Relaxed structures from a DFT study of these cases:
- rutile TiO2 with 1 Bi for Ti and 1 interstitial H in 8 formula units; lowest arrangement found, stress-free
- anatase TiO2 with 1 Bi for Ti and 1 interstitial H in 8 formula units; lowest arrangement found, stress-free

They can include metastable forms, forms that only their symmetry keeps from distorting, and reference structures, such as a clean host or a free molecule. Many lattices were held, and may come from another functional. Learned potentials proposed many of the starting structures, and made any amorphous part.

A crystal, started in the rutile structure (1 Bi, 1 H, 16 O and 7 Ti atoms), loosely relaxed in PBEsol with the lattice free:
25
Lattice="5.0312 4.8874 0.012 4.6677 -4.526 -0.0132 -4.8485 -0.1968 -6.032" pbc="T T T"
O -1.587 -1.465 -5.999
O 3.245 -1.235 -5.973
O 1.635 1.344 -5.95
Ti 4.672 -0.06 -5.88
H 2.175 0.519 -5.913
O 0.889 -1.023 -4.822
O -0.962 0.951 -4.768
Ti 2.304 -2.277 -4.527
O 3.995 1.089 -4.412
O 1.076 3.797 -4.391
Ti 2.616 2.543 -4.34
O 1.411 -3.214 -3.001
O 3.107 -1.422 -2.985
Bi 0.098 0.047 -2.974
Ti 5.1 0.43 -2.973
O 1.739 1.602 -2.958
O 3.419 3.405 -2.992
O 4.001 1.118 -1.552
Ti 2.419 -2.204 -1.462
O 5.722 -0.701 -1.547
Ti 2.442 2.408 -1.419
O 3.733 -3.57 -1.163
O 0.913 -1.063 -1.119
Ti 4.608 0.034 -0.072
O 1.674 1.534 -0.05

A crystal, started in the rutile structure (1 Bi, 1 H, 16 O and 7 Ti atoms), loosely relaxed in PBEsol with the lattice free:
25
Lattice="4.9607 4.7935 0.0276 4.6776 -4.5117 -0.0135 -4.8281 -0.1673 -6.0767" pbc="T T T"
O -1.565 -1.437 -6.067
H 2.18 0.448 -5.989
Ti -0.006 4.434 -5.993
O 0.911 -1.015 -4.917
O -0.912 0.975 -4.85
Ti 2.204 -2.407 -4.711
O 3.947 1.027 -4.518
Ti 2.568 2.525 -4.49
O 1.003 3.694 -4.487
O 1.517 -3.136 -3.096
Bi 0.112 0.017 -3.072
Ti 4.592 -0.016 -3.053
O 3.341 3.34 -3.062
O 3.244 -1.297 -3.026
O 1.729 1.541 -3.043
Ti 2.33 -2.325 -1.621
O 5.675 -0.779 -1.615
O 3.958 1.06 -1.612
Ti 2.413 2.414 -1.559
O 3.766 -3.537 -1.264
O 0.947 -1.078 -1.198
Ti 4.598 0.018 -0.109
O 1.634 1.452 -0.102
O 8.059 -1.08 -0.035
O 6.467 1.444 0.015

A crystal, started in the rutile structure (1 Bi, 1 H, 16 O and 7 Ti atoms), relaxed in PBEsol with the lattice free:
25
Lattice="5.0567 4.9174 0.0427 4.6458 -4.5087 -0.0068 -4.8748 -0.2364 -6.0645" pbc="T T T"
Ti -0.018 -4.538 -6.026
H 2.158 0.453 -6.023
O 1.623 1.288 -6.007
O 0.769 -1.109 -4.922
O -1.065 0.86 -4.886
Ti 2.345 -2.204 -4.677
O 3.973 1.094 -4.497
O 1.061 3.79 -4.479
Ti 2.42 2.407 -4.442
O 3.032 -1.452 -3.106
Bi -0.033 -0.059 -3.083
O 1.624 1.517 -3.063
O 1.318 -3.261 -3.031
Ti 5.034 0.424 -3.023
O 3.315 3.313 -3.035
Ti 2.291 -2.263 -1.586
O 5.626 -0.755 -1.622
O 3.904 1.063 -1.618
Ti 2.499 2.48 -1.55
O 3.68 -3.567 -1.262
O 0.873 -1.069 -1.209
O 3.169 -1.325 -0.056
O 7.929 -1.114 -0.092
Ti 4.489 -0.085 -0.137
O 1.543 1.427 -0.105

A crystal, started in the rutile structure (1 Bi, 1 H, 16 O and 7 Ti atoms), relaxed in r2SCAN+rVV10 with the lattice free:
25
Lattice="4.9764 4.8415 0.0305 4.6451 -4.5142 -0.007 -4.8263 -0.1877 -6.0865" pbc="T T T"
Ti -0.01 -4.543 -6.055
H 2.13 0.45 -6.062
O 1.569 1.25 -6.055
O 0.788 -1.102 -4.933
O -1.041 0.884 -4.894
Ti 2.362 -2.19 -4.695
O 3.923 1.056 -4.531
Ti 2.405 2.39 -4.469
O 1.004 3.737 -4.514
O 1.337 -3.254 -3.058
O 3.054 -1.427 -3.113
Bi -0.021 -0.053 -3.096
Ti 4.962 0.35 -3.051
O 1.615 1.492 -3.078
O 3.257 3.284 -3.056
Ti 2.3 -2.261 -1.597
O 5.589 -0.8 -1.631
O 3.874 1.036 -1.628
Ti 2.449 2.435 -1.552
O 3.673 -3.57 -1.278
O 0.867 -1.084 -1.226
O 7.912 -1.148 -0.089
Ti 4.492 -0.08 -0.132
O 1.517 1.392 -0.111
O 3.159 -1.33 -0.05

A crystal, started in the rutile structure (1 Bi, 1 H, 16 O and 7 Ti atoms), relaxed in LDA with the lattice free:
25
Lattice="4.9189 4.736 0.0266 4.6354 -4.4619 -0.0091 -4.7889 -0.1599 -6.0197" pbc="T T T"
Ti -0.005 -4.487 -5.984
O 0.782 -1.097 -4.881
O -1.006 0.919 -4.849
Ti 2.361 -2.151 -4.632
O 3.891 1.031 -4.483
O 0.951 3.641 -4.464
Ti 2.383 2.338 -4.441
O 3.055 -1.376 -3.072
Bi -0.027 -0.056 -3.059
O 1.363 -3.211 -3.04
Ti 4.91 0.299 -3.026
O 1.615 1.433 -3.034
O 3.19 3.239 -3.035
Ti 2.293 -2.238 -1.583
O 5.54 -0.83 -1.618
O 3.859 1.031 -1.615
Ti 2.406 2.369 -1.533
O 3.683 -3.502 -1.262
O 0.853 -1.088 -1.208
O 7.849 -1.104 -0.09
Ti 4.482 -0.074 -0.135
O 1.515 1.353 -0.096
O 3.125 -1.307 -0.038
H 6.941 0.518 -0.007
O 6.36 1.334 0.007
